Relaxed structures from a DFT study of interstitial H near the interface of amorphous HfO2 on amorphous InGaZn4O7

They can include metastable forms and reference structures, such as a clean host or a free molecule. Learned potentials proposed many of the starting structures, and made any amorphous part.

A periodic cell (Ga11HHf40In11O157Zn44, charge -1), relaxed in r2SCAN:
264
Lattice="11 0 0 0 11 0 0 0 26.5684" pbc="T T T"
O 4.409 8.62 0.155
O 10.974 7.118 0.564
O 2.969 6.482 0.671
In 1.456 2.521 0.845
O 6.797 8.962 0.907
O 9.728 9.492 0.875
Zn 0.166 10.78 1.041
Zn 7.352 7.096 1.1
O 6.181 5.54 1.323
Zn 5.912 1.79 1.428
Zn 2.867 8.366 1.447
O 1.303 4.484 1.482
O 1.868 9.961 1.495
O 5.18 10.975 1.526
In 8.002 10.508 1.587
O 10.851 1.571 2.027
Zn 4.431 6.01 1.973
Zn 3.333 0.063 2.144
Zn 10.167 7.922 2.176
O 7.799 1.436 2.324
O 2.62 1.858 2.475
Zn 5.547 9.131 2.478
O 5.398 3.229 2.594
O 8.894 4.122 2.687
Zn 6.919 4.359 2.703
Ga 9.296 2.358 2.782
O 8.425 7.254 2.779
O 4.252 7.798 2.882
Zn 1.467 5.175 3.228
O 3.451 5.418 3.619
O 7.044 9.953 3.574
Zn 0.983 1.837 3.711
In 3.726 3.21 3.74
O 0.108 6.501 3.656
O 10.259 9.175 3.908
O 3.977 10.58 4.005
In 9.031 5.715 4.125
Zn 5.777 0.228 4.37
O 1.71 3.522 4.449
O 9.954 1.875 4.521
Zn 8.206 8.698 4.458
O 7.074 4.88 4.63
Ga 3.628 7.05 4.596
O 2.189 8.346 4.57
Zn 10.136 10.938 4.722
Ga 0.4 7.951 4.764
O 5.011 2.049 5.034
O 1.262 0.297 5.084
Ga 2.728 10.03 5.162
Zn 6.343 3.358 5.47
O 8.265 7.202 5.662
O 5.039 7.376 5.726
Zn 1.028 4.689 5.926
O 10.028 4.959 5.863
Zn 9.542 3.067 6.104
Zn 6.512 6.135 6.104
O 8.875 10.385 6.093
O 2.356 6.086 6.283
O 5.991 10.84 6.373
Ga 1.167 1.357 6.632
O 0.08 7.932 6.565
O 7.747 2.418 6.721
Zn 4.656 1.295 6.771
Zn 5.332 8.988 6.754
Ga 7.671 0.5 6.923
O 0.44 2.997 6.925
O 5.3 4.475 6.871
O 3.28 9.5 6.88
In 9.441 6.577 7.327
O 2.83 1.135 7.399
Zn 10.192 9.56 7.362
Zn 3.676 5.286 7.5
Zn 1.966 7.655 7.556
O 0.075 0.301 7.681
O 7.569 5.537 7.92
In 6.542 3.649 8.412
O 6.307 8.355 8.359
O 5.199 2.007 8.51
Ga 2.641 10.463 8.465
O 7.68 0.281 8.735
Zn 0.6 3.874 8.73
O 10.669 5.573 8.719
O 9.385 8.383 8.724
O 1.426 9.096 8.821
O 2.562 4.149 8.898
O 3.466 6.909 8.858
Zn 3.286 2.363 9.22
Ga 0.199 0.908 9.425
Zn 4.597 8.373 9.5
In 6.665 6.458 9.569
O 4.161 10.263 9.595
Zn 5.712 0.549 9.651
O 2.003 0.779 9.827
O 10.616 2.572 9.79
In 7.691 9.351 9.762
O 5.282 4.892 10.004
In 10.935 8.934 10.325
Zn 8.244 1.383 10.402
O 7.327 3.135 10.39
O 10.066 10.855 10.358
In 3.228 5.53 10.465
Ga 10.245 5.91 10.457
O 8.379 6.084 10.779
O 6.011 7.962 10.879
O 4.034 2.102 11.052
O 0.523 7.089 11.074
O 6.899 10.987 11.087
Zn 5.541 3.374 11.361
O 8.892 8.839 11.447
In 3.262 10.992 11.551
Zn 8.384 4.284 11.656
O 10.39 4.51 11.665
Zn 10.743 2.599 11.762
O 1.526 9.789 11.916
O 2.233 4.607 12.088
O 3.638 6.904 12.126
Zn 9.297 10.617 12.203
O 9.047 1.599 12.27
Zn 2 7.965 12.255
Zn 2.708 2.681 12.413
Zn 8.139 7.355 12.419
O 4.677 9.754 12.529
Ga 5.094 7.963 12.619
Zn 6.319 10.797 12.937
O 0.986 1.822 12.987
O 5.115 4.03 13.149
Zn 0.456 5.469 13.057
O 6.476 7.013 13.424
O 3.698 0.927 13.483
O 9.48 6.501 13.524
O 8.139 4.09 13.561
Zn 3.458 5.134 13.604
Zn 0.953 10.865 13.749
O 6.524 1.622 13.78
O 10.139 9.957 13.797
Ga 8.264 2.276 13.86
O 1.277 7.171 13.868
Zn 6.468 5.068 14.015
Zn 10.519 8.064 14.125
O 7.18 9.612 14.227
O 2.933 3.212 14.392
Hf 4.795 2.248 14.68
O 10.915 4.313 14.668
O 4.512 8.282 14.703
Zn 4.019 10.282 14.66
O 2.103 9.703 14.878
Hf 1.117 2.713 15.006
O 9.344 1.549 15.161
Hf 9.328 5.423 15.342
O 3.129 5.782 15.413
Hf 8.73 10.311 15.375
H 10.227 7.221 15.544
Hf 2.538 7.733 15.467
Hf 6.481 7.874 15.521
O 7.305 5.943 15.6
O 1.025 0.886 15.654
O 4.771 0.73 16.036
O 5.142 3.811 15.998
O 8.341 8.44 16.184
O 8.293 3.847 16.257
O 10.379 9.857 16.418
O 7.564 0.488 16.539
O 1.026 7.881 16.688
O 1.847 3.364 16.814
Hf 1.375 10.258 16.924
O 5.399 6.593 16.996
O 5.885 9.143 17.004
Hf 3.417 4.682 17.111
Hf 8.784 2.111 17.193
O 3.126 9 17.155
O 9.785 5.967 17.304
Hf 6.642 4.734 17.365
Hf 10.152 7.994 17.371
Hf 5.879 0.083 17.672
O 2.002 0.717 18.128
O 10.252 3.464 18.142
O 10.183 0.971 18.204
Hf 4.513 7.974 18.186
O 7.269 2.854 18.308
O 3.025 6.272 18.315
Hf 0.948 2.309 18.517
O 4.91 4.259 18.475
O 0.273 9.482 18.68
O 7.631 5.795 18.805
O 8.809 8.628 18.906
O 7.518 0.255 19.008
O 4.844 9.883 19.035
O 5.123 1.496 19.227
O 2.341 3.816 19.232
Hf 9.527 5.081 19.227
O 0.392 6.915 19.446
Hf 9.412 10.581 19.539
O 5.66 7.431 19.844
Hf 4.213 3.231 20.079
Hf 1.893 5.699 20.095
Hf 7.225 1.957 20.291
Hf 7.687 7.687 20.273
O 8.62 3.625 20.418
Hf 1.065 8.754 20.366
O 0.644 1.987 20.517
O 2.794 7.587 20.649
O 2.423 10.303 20.567
Hf 4.379 10.97 20.584
O 10.948 4.664 20.75
O 9.017 1.119 20.811
O 9.008 6.403 20.939
O 5.92 3.392 21.113
O 10.9 10.338 21.078
O 3.346 1.678 21.189
O 3.631 5.019 21.196
O 8.376 9.509 21.29
O 6.192 0.513 21.45
Hf 10.022 2.727 21.572
Hf 4.719 7.374 21.67
Hf 1.601 0.703 21.831
O 4.729 9.44 21.924
O 10.97 7.989 22.096
O 6.737 7.972 22.167
O 1.437 5.94 22.318
Hf 10.259 5.883 22.456
O 7.897 2.51 22.697
O 5.773 5.869 22.668
Hf 6.62 10.021 22.719
Hf 9.898 9.855 22.848
O 10.861 1.159 22.948
O 1.787 3.283 22.981
Hf 6.581 4.048 22.96
O 1.677 9.724 23.022
Hf 3.016 4.702 23.147
O 10.338 3.927 23.212
O 8.312 5.474 23.437
O 3.596 7.262 23.375
Hf 1.568 7.714 23.463
O 4.664 3.474 23.64
O 8.302 10.873 23.577
O 2.37 1.003 23.791
O 8.85 8.257 23.797
Hf 7.13 7.056 24.091
O 5.744 0.586 24.248
Hf 0.575 2.475 24.476
O 10.998 6.712 24.497
O 6.07 8.873 24.517
Hf 7.788 1.505 24.66
O 10.8 9.666 24.744
Hf 4.078 1.884 24.855
Zn 9.166 4.136 24.897
O 2.501 5.663 24.883
O 7.206 3.576 24.978
Hf 1.857 10.43 25.008
O 9.572 2.092 25.119
O 5.62 6.116 25.276
O 2.172 8.409 25.291
Hf 3.936 7.165 25.483
O 2.421 2.9 25.606
Hf 9.87 8.086 25.642
O 3.679 0.022 25.769
O 0.013 4.099 25.754
O 8.215 6.975 25.916
O 0.831 0.877 26.059
Hf 5.579 10.183 26.056
O 7.3 0.388 26.33
Zn 5.926 4.396 26.261
O 5.128 2.601 26.385
Hf 1.113 5.648 26.403

A periodic cell (Ga11HHf40In11O157Zn44, charge +1), relaxed in r2SCAN:
264
Lattice="11 0 0 0 11 0 0 0 26.5684" pbc="T T T"
O 4.371 8.593 0.135
O 10.922 7.097 0.555
O 2.932 6.46 0.654
In 1.462 2.504 0.843
O 6.754 8.959 0.916
O 9.701 9.483 0.873
Zn 7.323 7.102 1.121
Zn 0.143 10.771 1.057
O 6.162 5.54 1.308
Zn 5.891 1.781 1.432
O 1.286 4.464 1.482
Zn 2.846 8.352 1.453
O 1.846 9.949 1.49
O 5.155 10.968 1.522
In 7.977 10.5 1.586
O 10.852 1.562 2.018
Zn 4.414 6.007 1.963
Zn 3.311 0.047 2.151
Zn 10.163 7.924 2.182
O 7.793 1.433 2.309
O 2.622 1.852 2.468
Zn 5.525 9.139 2.517
O 5.4 3.238 2.575
O 8.9 4.121 2.665
Zn 6.926 4.364 2.686
Ga 9.294 2.355 2.764
O 8.418 7.252 2.781
O 4.231 7.792 2.869
Zn 1.471 5.172 3.222
O 3.451 5.414 3.611
O 0.117 6.51 3.647
O 7.045 9.95 3.576
Zn 0.983 1.841 3.707
In 3.734 3.209 3.728
O 10.261 9.174 3.902
O 4.001 10.575 4.001
In 9.052 5.705 4.112
Zn 5.797 0.247 4.366
O 1.723 3.519 4.443
Zn 8.211 8.684 4.441
O 9.964 1.881 4.505
O 7.098 4.888 4.61
Ga 3.625 7.045 4.596
O 2.197 8.354 4.572
Zn 10.15 10.943 4.698
Ga 0.41 7.959 4.76
O 5.038 2.064 5.021
O 1.28 0.299 5.082
Ga 2.747 10.032 5.159
Zn 6.371 3.369 5.454
O 8.286 7.2 5.667
O 5.057 7.386 5.705
Zn 1.061 4.692 5.913
O 10.063 4.965 5.856
Zn 9.576 3.072 6.089
Zn 6.54 6.152 6.078
O 8.907 10.406 6.089
O 2.39 6.099 6.261
O 6.024 10.852 6.372
Ga 1.198 1.357 6.627
O 0.104 7.947 6.57
O 7.781 2.434 6.718
Zn 5.387 8.993 6.723
Zn 4.692 1.308 6.754
Ga 7.704 0.517 6.918
O 0.469 2.997 6.924
O 5.375 4.519 6.866
O 3.312 9.501 6.875
In 9.485 6.577 7.314
Zn 10.201 9.578 7.34
O 2.87 1.147 7.388
Zn 3.735 5.315 7.454
Zn 2.01 7.676 7.532
O 0.133 0.295 7.703
O 7.656 5.536 7.973
O 6.374 8.353 8.335
In 6.626 3.662 8.388
O 5.263 2.037 8.481
Ga 2.688 10.473 8.45
O 7.736 0.287 8.731
Zn 0.661 3.896 8.705
O 10.71 5.582 8.726
O 9.419 8.404 8.736
O 3.523 6.911 8.83
O 1.506 9.089 8.847
O 2.625 4.163 8.871
Zn 3.344 2.374 9.176
Ga 0.266 0.939 9.431
Zn 4.657 8.377 9.421
Zn 5.788 0.564 9.593
In 6.758 6.478 9.599
O 4.232 10.273 9.573
O 2.069 0.793 9.819
O 10.705 2.61 9.817
In 7.732 9.362 9.781
O 5.375 4.911 10.024
In 10.955 8.947 10.269
Zn 8.324 1.363 10.417
O 7.41 3.126 10.389
In 3.318 5.519 10.417
O 10.136 10.892 10.383
Ga 10.309 5.927 10.459
O 6.065 8.027 10.848
O 8.456 6.132 10.873
O 4.102 2.118 11.006
O 6.944 0.004 11.071
O 0.569 7.129 11.056
Zn 5.61 3.354 11.314
In 3.366 0.017 11.489
O 8.966 8.88 11.488
Zn 8.446 4.275 11.62
O 10.451 4.572 11.726
Zn 10.813 2.649 11.771
O 1.636 9.838 11.941
O 2.329 4.59 12.078
O 3.739 6.911 12.093
Zn 2.075 7.982 12.134
Zn 9.468 10.623 12.248
O 9.143 1.601 12.296
Zn 2.792 2.695 12.405
Zn 8.335 7.394 12.53
Ga 5.196 7.993 12.562
O 4.748 9.802 12.598
Zn 6.471 10.774 12.916
O 1.066 1.887 13.004
O 5.15 4.002 13.128
Zn 0.576 5.467 13.083
O 3.698 1.044 13.413
O 6.571 7.04 13.397
O 8.201 4.106 13.548
Zn 3.56 5.218 13.494
O 1.413 7.149 13.749
Zn 1.093 10.874 13.689
O 6.607 1.606 13.754
Ga 8.334 2.277 13.862
Zn 6.5 5.083 13.95
O 9.576 6.673 13.869
O 10.258 9.983 13.89
O 7.25 9.602 14.265
Zn 10.764 8.122 14.35
Hf 4.867 2.237 14.604
O 2.992 3.269 14.648
O 10.966 4.286 14.645
Zn 4.134 10.307 14.572
O 4.584 8.259 14.7
O 2.252 9.755 14.889
Hf 1.12 2.667 15.007
O 9.386 1.571 15.204
Hf 9.291 5.257 15.325
O 3.224 5.822 15.316
Hf 2.632 7.765 15.349
Hf 8.807 10.338 15.395
Hf 6.575 7.862 15.486
O 1.011 0.826 15.608
O 7.279 5.903 15.578
O 4.794 0.716 15.966
O 5.223 3.765 15.955
O 8.511 8.358 16.114
O 8.198 3.78 16.235
O 0.706 7.881 16.167
O 7.573 0.49 16.529
O 10.314 9.967 16.641
Hf 3.402 4.465 16.777
O 1.762 3.29 16.885
Hf 1.353 10.261 16.893
O 5.44 6.63 16.986
O 5.945 9.175 16.98
O 9.793 6.015 17.104
Hf 8.731 2.105 17.242
O 2.944 8.7 17.188
Hf 6.588 4.748 17.361
Hf 10.136 7.999 17.486
Hf 5.869 0.172 17.654
H 1.968 6.59 17.826
O 1.936 0.685 18.119
O 10.216 3.5 18.101
O 2.725 6.061 18.122
Hf 4.628 8.066 18.111
O 10.125 0.999 18.309
O 7.185 2.87 18.307
O 4.724 4.3 18.369
Hf 0.861 2.278 18.576
O 0.45 9.276 18.637
O 7.661 5.812 18.736
O 8.786 8.654 18.933
O 4.746 9.969 18.922
O 7.461 0.307 19.009
O 5.065 1.537 19.191
Hf 9.534 5.117 19.195
O 0.212 6.691 19.247
O 2.175 3.72 19.419
Hf 9.306 10.612 19.602
O 5.61 7.447 19.809
Hf 4.129 3.263 20.043
Hf 1.695 5.552 20.227
Hf 7.154 2.01 20.322
Hf 7.642 7.7 20.315
O 8.6 3.618 20.378
Hf 1.09 8.787 20.427
Hf 4.329 0.003 20.554
O 0.525 1.958 20.562
O 2.688 7.492 20.588
O 2.378 10.32 20.596
O 10.853 4.652 20.815
O 8.912 1.105 20.879
O 8.926 6.392 20.958
O 5.844 3.44 21.089
O 10.831 10.325 21.054
O 3.298 1.687 21.16
O 3.538 5.002 21.217
O 8.291 9.511 21.285
O 6.113 0.535 21.44
Hf 9.922 2.726 21.622
Hf 4.633 7.336 21.649
O 4.679 9.426 21.837
Hf 1.548 0.74 21.864
O 10.934 7.935 22.056
O 6.662 7.965 22.163
O 1.358 5.878 22.354
Hf 10.125 5.896 22.539
O 5.699 5.864 22.634
O 7.816 2.532 22.666
Hf 6.539 10.024 22.711
O 1.681 3.19 22.935
Hf 9.862 9.845 22.866
O 10.8 1.114 22.986
Hf 6.491 4.055 22.978
O 1.568 9.685 23.001
Hf 2.911 4.61 23.167
O 10.249 3.925 23.257
O 3.539 7.301 23.357
O 8.217 5.463 23.453
Hf 1.504 7.67 23.478
O 4.59 3.444 23.632
O 8.244 10.855 23.561
O 2.365 0.949 23.781
O 8.827 8.213 23.761
Hf 7.06 7.066 24.097
O 5.692 0.571 24.234
Hf 0.488 2.45 24.511
O 10.92 6.692 24.497
O 6.024 8.879 24.502
Hf 7.718 1.477 24.663
O 2.422 5.667 24.849
O 10.736 9.659 24.754
Hf 4.039 1.849 24.868
O 7.145 3.551 24.98
Zn 9.092 4.106 24.952
Hf 1.808 10.407 25.005
O 9.502 2.065 25.133
O 5.559 6.085 25.243
O 2.107 8.39 25.292
Hf 3.881 7.146 25.471
O 2.365 2.909 25.56
Hf 9.813 8.08 25.66
O 3.63 0.001 25.783
O 10.949 4.081 25.775
O 8.144 6.997 25.91
O 0.798 0.868 26.05
Hf 5.532 10.162 26.078
O 7.259 0.371 26.32
Zn 5.879 4.38 26.279
O 5.074 2.583 26.388
Hf 1.067 5.627 26.417

A periodic cell (Ga11HHf40In11O157Zn44, charge -1), relaxed in r2SCAN:
264
Lattice="11 0 0 0 11 0 0 0 26.5684" pbc="T T T"
O 4.375 8.601 0.141
O 10.966 7.111 0.561
O 2.932 6.464 0.657
In 1.487 2.508 0.82
O 6.764 8.949 0.913
O 9.71 9.485 0.894
Zn 0.144 10.78 1.03
Zn 7.345 7.092 1.109
O 6.171 5.536 1.319
Zn 5.908 1.774 1.413
O 1.285 4.466 1.438
Zn 2.845 8.347 1.454
O 1.848 9.947 1.47
O 5.174 10.96 1.532
In 7.979 10.493 1.586
O 10.865 1.568 2.009
Zn 4.422 6.013 1.961
Zn 3.321 0.039 2.125
Zn 10.169 7.92 2.177
O 7.808 1.425 2.312
O 2.637 1.847 2.446
Zn 5.529 9.115 2.503
O 5.421 3.213 2.584
O 8.906 4.113 2.669
Zn 6.932 4.354 2.689
Ga 9.307 2.348 2.762
O 8.427 7.243 2.779
O 4.225 7.784 2.879
Zn 1.474 5.16 3.181
O 3.455 5.393 3.588
O 0.123 6.49 3.648
O 7.042 9.936 3.573
Zn 0.995 1.821 3.688
In 3.743 3.195 3.719
O 10.264 9.159 3.911
O 3.979 10.576 3.991
In 9.049 5.702 4.112
Zn 5.78 0.211 4.372
O 1.72 3.506 4.411
O 9.967 1.866 4.503
Zn 8.212 8.691 4.459
O 7.097 4.874 4.615
Ga 3.604 7.009 4.616
O 2.191 8.345 4.559
Zn 10.15 10.93 4.707
Ga 0.41 7.939 4.762
O 5.034 2.044 5.017
O 1.274 0.289 5.07
Ga 2.74 10.019 5.154
Zn 6.372 3.348 5.454
O 8.284 7.192 5.661
O 5.047 7.368 5.707
Zn 1.058 4.682 5.88
O 10.055 4.95 5.851
Zn 9.571 3.056 6.089
Zn 6.529 6.138 6.083
O 8.888 10.374 6.077
O 2.396 6.083 6.202
O 5.999 10.816 6.374
Ga 1.193 1.347 6.617
O 0.105 7.93 6.572
O 7.775 2.408 6.704
Zn 4.687 1.29 6.752
O 5.348 4.488 6.849
Zn 5.322 8.947 6.809
Ga 7.681 0.487 6.91
O 0.48 2.997 6.904
O 3.284 9.486 6.875
In 9.471 6.569 7.313
Zn 10.198 9.566 7.349
O 2.863 1.125 7.372
Zn 3.732 5.331 7.46
Zn 2.007 7.67 7.54
O 0.082 0.315 7.67
O 7.627 5.538 7.946
In 6.587 3.668 8.396
O 6.281 8.334 8.402
O 5.244 2.02 8.479
Ga 2.682 10.457 8.464
O 7.704 0.268 8.72
Zn 0.649 3.893 8.693
O 10.697 5.577 8.712
O 9.385 8.394 8.724
O 3.482 6.89 8.756
O 1.45 9.109 8.827
O 2.6 4.165 8.893
Zn 3.32 2.374 9.17
Ga 0.244 0.936 9.41
Zn 5.763 0.536 9.587
In 6.754 6.494 9.592
O 4.205 10.243 9.603
Zn 4.574 8.3 9.666
O 2.047 0.795 9.79
O 10.677 2.609 9.786
In 7.71 9.354 9.81
O 5.353 4.936 9.978
In 10.922 8.951 10.28
O 10.092 10.901 10.344
Zn 8.294 1.377 10.403
O 7.387 3.144 10.382
In 3.293 5.544 10.433
Ga 10.3 5.925 10.45
O 8.457 6.119 10.854
O 6.239 8.046 10.924
O 4.068 2.149 10.99
O 0.559 7.127 11.034
O 6.935 0.017 11.064
Zn 5.58 3.394 11.307
In 3.35 0.031 11.504
O 8.997 8.871 11.495
Zn 8.429 4.292 11.646
O 3.756 7.322 11.565
Zn 10.795 2.648 11.746
O 10.464 4.57 11.708
O 1.572 9.896 11.917
Zn 2.052 8.043 12.101
O 2.409 4.727 12.191
Zn 9.461 10.64 12.229
O 9.126 1.613 12.273
Zn 2.808 2.734 12.415
Zn 8.288 7.384 12.531
Ga 5.2 7.983 12.591
O 4.764 9.799 12.602
Zn 6.455 10.779 12.911
O 1.062 1.91 12.954
O 5.094 4.035 13.072
Zn 0.592 5.49 13.06
O 3.721 1.004 13.38
O 6.543 6.963 13.415
O 8.201 4.112 13.559
O 6.602 1.595 13.722
O 1.484 7.159 13.715
Zn 1.08 10.904 13.671
Ga 8.321 2.288 13.85
O 9.61 6.69 13.843
Zn 3.495 4.992 13.868
O 10.248 9.998 13.863
Zn 6.465 4.965 14.096
O 7.241 9.564 14.227
Zn 10.787 8.147 14.307
O 2.992 3.18 14.523
Zn 4.098 10.315 14.529
Hf 4.89 2.231 14.639
O 10.985 4.321 14.627
O 4.535 8.126 14.601
O 2.247 9.752 14.854
Hf 1.127 2.691 14.994
O 9.369 1.563 15.178
Hf 9.345 5.32 15.373
Hf 2.616 7.757 15.368
Hf 8.786 10.337 15.361
Hf 6.574 7.846 15.485
O 1.014 0.834 15.552
O 3.028 5.76 15.618
O 7.372 5.952 15.615
O 5.586 3.781 15.694
O 4.777 0.708 15.973
O 0.676 7.944 16.124
O 8.513 8.377 16.117
O 8.31 3.819 16.255
O 7.554 0.485 16.498
O 10.302 10.013 16.59
O 1.683 3.269 16.856
O 5.897 9.173 16.911
Hf 1.355 10.292 16.862
O 5.463 6.633 16.969
O 2.949 8.764 17.15
Hf 8.731 2.104 17.214
O 9.862 6.07 17.172
Hf 6.556 4.724 17.295
Hf 2.942 4.811 17.415
Hf 10.149 8.076 17.489
Hf 5.869 0.104 17.627
O 1.948 0.719 18.077
O 10.179 3.477 18.124
Hf 4.563 7.975 18.147
O 4.711 4.17 18.249
H 1.207 5.319 18.166
O 10.137 1.014 18.278
O 7.19 2.861 18.284
Hf 0.86 2.29 18.549
O 0.372 9.451 18.629
O 7.653 5.784 18.72
O 3.173 6.421 18.655
O 8.758 8.68 18.917
O 4.758 9.911 18.936
O 7.483 0.29 18.982
O 5.096 1.496 19.198
Hf 9.509 5.097 19.177
O 2.312 3.725 19.333
O 0.264 7.035 19.46
Hf 9.344 10.617 19.568
O 5.642 7.467 19.843
Hf 4.19 3.219 20.027
Hf 1.75 5.713 20.109
Hf 7.173 1.984 20.285
Hf 7.657 7.716 20.316
O 8.592 3.625 20.381
Hf 1.015 8.8 20.422
O 0.566 1.986 20.544
Hf 4.342 10.968 20.549
O 2.381 10.358 20.586
O 10.876 4.691 20.735
O 8.94 1.124 20.842
O 8.929 6.391 20.95
O 2.583 7.592 20.979
O 5.889 3.439 21.074
O 10.822 10.349 21.062
O 3.347 1.696 21.162
O 3.555 5.014 21.219
O 8.307 9.52 21.291
O 6.142 0.528 21.435
Hf 9.95 2.743 21.582
Hf 4.663 7.321 21.67
Hf 1.58 0.768 21.858
O 4.708 9.424 21.858
O 10.905 7.963 22.101
O 6.691 7.965 22.186
O 1.336 5.831 22.377
Hf 10.175 5.906 22.495
O 5.754 5.86 22.648
O 7.849 2.529 22.684
Hf 6.581 10.021 22.7
O 1.681 3.119 22.894
Hf 9.908 9.863 22.891
O 10.813 1.119 22.982
Hf 6.509 4.043 22.967
O 1.513 9.722 23.001
Hf 2.887 4.572 23.119
O 10.274 3.922 23.219
O 3.639 7.305 23.411
Hf 1.599 7.676 23.368
O 8.267 5.472 23.47
O 4.601 3.439 23.611
O 8.268 10.869 23.566
O 2.428 0.916 23.77
O 8.842 8.246 23.795
Hf 7.097 7.069 24.109
O 5.706 0.588 24.244
Hf 0.478 2.459 24.498
O 10.993 6.729 24.489
O 6.067 8.895 24.516
Hf 7.735 1.486 24.654
O 2.484 5.634 24.837
O 10.733 9.719 24.809
Hf 4.054 1.847 24.853
Zn 9.096 4.141 24.91
O 7.143 3.554 24.977
Hf 1.817 10.401 24.995
O 9.509 2.088 25.146
O 2.139 8.39 25.23
O 5.605 6.107 25.274
O 2.363 2.912 25.522
Hf 3.904 7.136 25.479
Hf 9.864 8.08 25.644
O 10.951 4.113 25.732
O 3.643 0.012 25.802
O 8.198 6.985 25.923
O 0.817 0.885 26.046
Hf 5.543 10.165 26.07
O 7.259 0.388 26.331
Zn 5.884 4.384 26.273
O 5.06 2.601 26.398
Hf 1.085 5.645 26.362
